Relaxed structures: I4/mmm Th2N2Te(102) on R-3m Ba2NF(10-14)

1 cell of Th2N2Te(102) on 2 of Ba2NF(10-14), with [010] along [1-210]; the film is strained by +3.8% and −2.9% in the plane and −0.4% along its normal. The learned potential PET-MAD placed the film on the substrate, for up to three pairs of terminations. DFT then relaxed up to 6 Å on each side of the interface, with the rest of the substrate held and the rest of the film rigid, and the same atoms of each slab alone.

The interface (32 Ba, 16 F, 38 N, 11 Te and 22 Th atoms), relaxed in r2SCAN+rVV10:
119
Lattice="3.9768 0 0 0 16.0306 0 0 0 53.76" pbc="T T F"
Ba 0.005 0.511 6.601
Ba 0.005 8.527 6.601
Ba 3.97 4.147 6.827
F 2.002 6.34 6.789
Ba 3.97 12.162 6.827
F 2.002 14.355 6.789
N 1.993 2.205 6.949
N 1.993 10.22 6.949
F 0.005 0.23 9.396
F 0.005 8.245 9.396
Ba 1.984 2.364 9.491
N 0 4.272 9.511
Ba 1.984 10.379 9.491
N 0 12.288 9.511
Ba 1.987 6.12 9.615
Ba 1.987 14.135 9.615
Ba 0 4.276 12.314
Ba 0 12.292 12.314
F 1.988 2.158 12.395
N 1.988 6.165 12.395
F 1.988 10.173 12.395
N 1.988 14.181 12.395
Ba 0 0.039 12.475
Ba 0 8.054 12.475
Ba 1.988 6.249 15.137
Ba 1.988 14.265 15.137
N 0 0.123 15.217
F 0 4.131 15.217
N 0 8.138 15.217
F 0 12.146 15.217
Ba 1.988 2.012 15.298
Ba 1.988 10.027 15.298
Ba 0 0.207 17.96
N 1.988 2.096 18.04
F 1.988 6.104 18.04
Ba 0 8.222 17.96
N 1.988 10.111 18.04
F 1.988 14.119 18.04
Ba 0 3.985 18.12
Ba 0 12 18.12
Ba 1.988 2.18 20.783
Ba 1.988 10.195 20.783
F 0 0.062 20.863
N 0 4.069 20.863
Ba 1.988 5.958 20.943
F 0 8.077 20.863
N 0 12.084 20.863
Ba 1.988 13.973 20.943
Ba 3.975 4.12 23.471
F 1.988 9.974 23.615
F 1.989 2.046 23.723
N 1.982 6.109 23.668
Ba 0.004 12.126 23.723
N 1.987 14.16 23.669
Ba 3.975 15.839 23.803
Ba 0.001 7.986 24.001
F 0.005 3.719 26.116
Ba 1.992 5.67 26.201
F 0.007 12.217 26.412
Ba 1.986 1.73 26.572
Ba 1.996 14.03 26.76
N 0.003 7.391 26.988
N 0.001 0.054 27.182
Ba 1.993 9.086 27.942
Th 0.003 6.037 29
N 1.99 14.838 29.248
Te 1.994 3.217 29.527
N 1.992 7.039 29.479
Th 0.001 15.955 29.521
Th 1.99 13.043 30.694
Te 0.004 10.176 30.99
N 0.002 14.088 31.185
N 0.004 6.081 31.27
Th 1.992 7.069 31.854
Th 0.003 3.938 32.317
Te 1.994 0.968 32.893
N 1.992 4.99 32.951
N 1.991 13.027 32.964
Th 0.001 14.065 33.554
Th 1.99 10.93 34.017
N 0.004 3.845 34.623
Te 0.008 7.871 34.643
N 0.002 11.914 34.656
Th 1.991 4.829 35.292
Th 0.007 1.793 35.72
N 1.99 2.771 36.385
N 1.993 10.732 36.352
Te 1.997 14.757 36.372
Th 0.002 11.715 37.021
Th 1.996 8.68 37.449
N 0.004 1.589 38.081
Te 0.008 5.614 38.101
N 0.002 9.657 38.114
Th 1.991 2.572 38.75
Th 0.007 15.566 39.178
N 1.99 0.514 39.843
N 1.993 8.475 39.81
Te 1.997 12.501 39.83
Th 0.002 9.459 40.479
Th 1.996 6.423 40.907
N 0.004 15.362 41.539
Te 0.008 3.357 41.559
N 0.002 7.401 41.572
Th 1.988 0.366 42.193
Th 0.002 13.307 42.552
N 1.996 6.21 43.269
Te 2.006 10.25 43.288
N 1.991 14.262 43.254
Th 0.002 7.278 43.864
Th 1.996 4.155 44.489
N 0.004 13.157 44.922
Te 0.019 1.021 44.969
N 0.008 5.201 45.035
Th 1.987 14.163 45.511
Th 0.005 11.163 46.076
Te 2.016 8.097 46.712
N 1.993 12.076 46.655
N 1.996 4.432 46.871
Th 0.008 5.395 47.201

The strained slab of I4/mmm Th2N2Te(102) alone (22 N, 11 Te and 22 Th atoms), relaxed in r2SCAN+rVV10:
55
Lattice="3.9768 0 0 0 16.0306 0 0 0 32" pbc="T T F"
Th 0.006 5.866 6.869
N 1.995 6.824 7.237
Te 1.995 3.163 7.399
N 1.993 15.195 7.455
Th 0.005 0.094 8.037
Th 1.994 13.118 8.579
N 0.006 6.06 9.061
Te 0.005 10.21 9.119
N 0.005 14.137 9.164
Th 1.995 7.113 9.595
Th 0.006 3.991 10.207
Te 1.995 0.969 10.804
N 1.995 5.042 10.827
N 1.994 13.018 10.85
Th 0.005 13.983 11.541
Th 1.994 10.88 11.892
N 0.007 3.839 12.526
Te 0.011 7.865 12.546
N 0.005 11.908 12.559
Th 1.993 4.823 13.195
Th 0.01 1.787 13.623
N 1.993 2.765 14.288
N 1.995 10.726 14.255
Te 1.999 14.751 14.275
Th 0.005 11.709 14.924
Th 1.998 8.674 15.352
N 0.007 1.583 15.984
Te 0.011 5.608 16.005
N 0.005 9.651 16.017
Th 1.993 2.566 16.653
Th 0.01 15.56 17.081
N 1.993 0.508 17.746
N 1.995 8.469 17.713
Te 1.999 12.495 17.733
Th 0.005 9.453 18.382
Th 1.998 6.417 18.81
N 0.007 15.356 19.442
Te 0.011 3.351 19.462
N 0.005 7.394 19.475
Th 1.991 0.36 20.096
Th 0.004 13.301 20.455
N 1.999 6.204 21.172
Te 2.008 10.244 21.191
N 1.994 14.257 21.157
Th 0.004 7.272 21.767
Th 1.999 4.149 22.392
N 0.007 13.151 22.825
Te 0.022 1.015 22.873
N 0.011 5.195 22.939
Th 1.99 14.157 23.414
Th 0.008 11.157 23.979
Te 2.019 8.091 24.615
N 1.996 12.07 24.558
N 1.999 4.426 24.774
Th 0.011 5.389 25.105
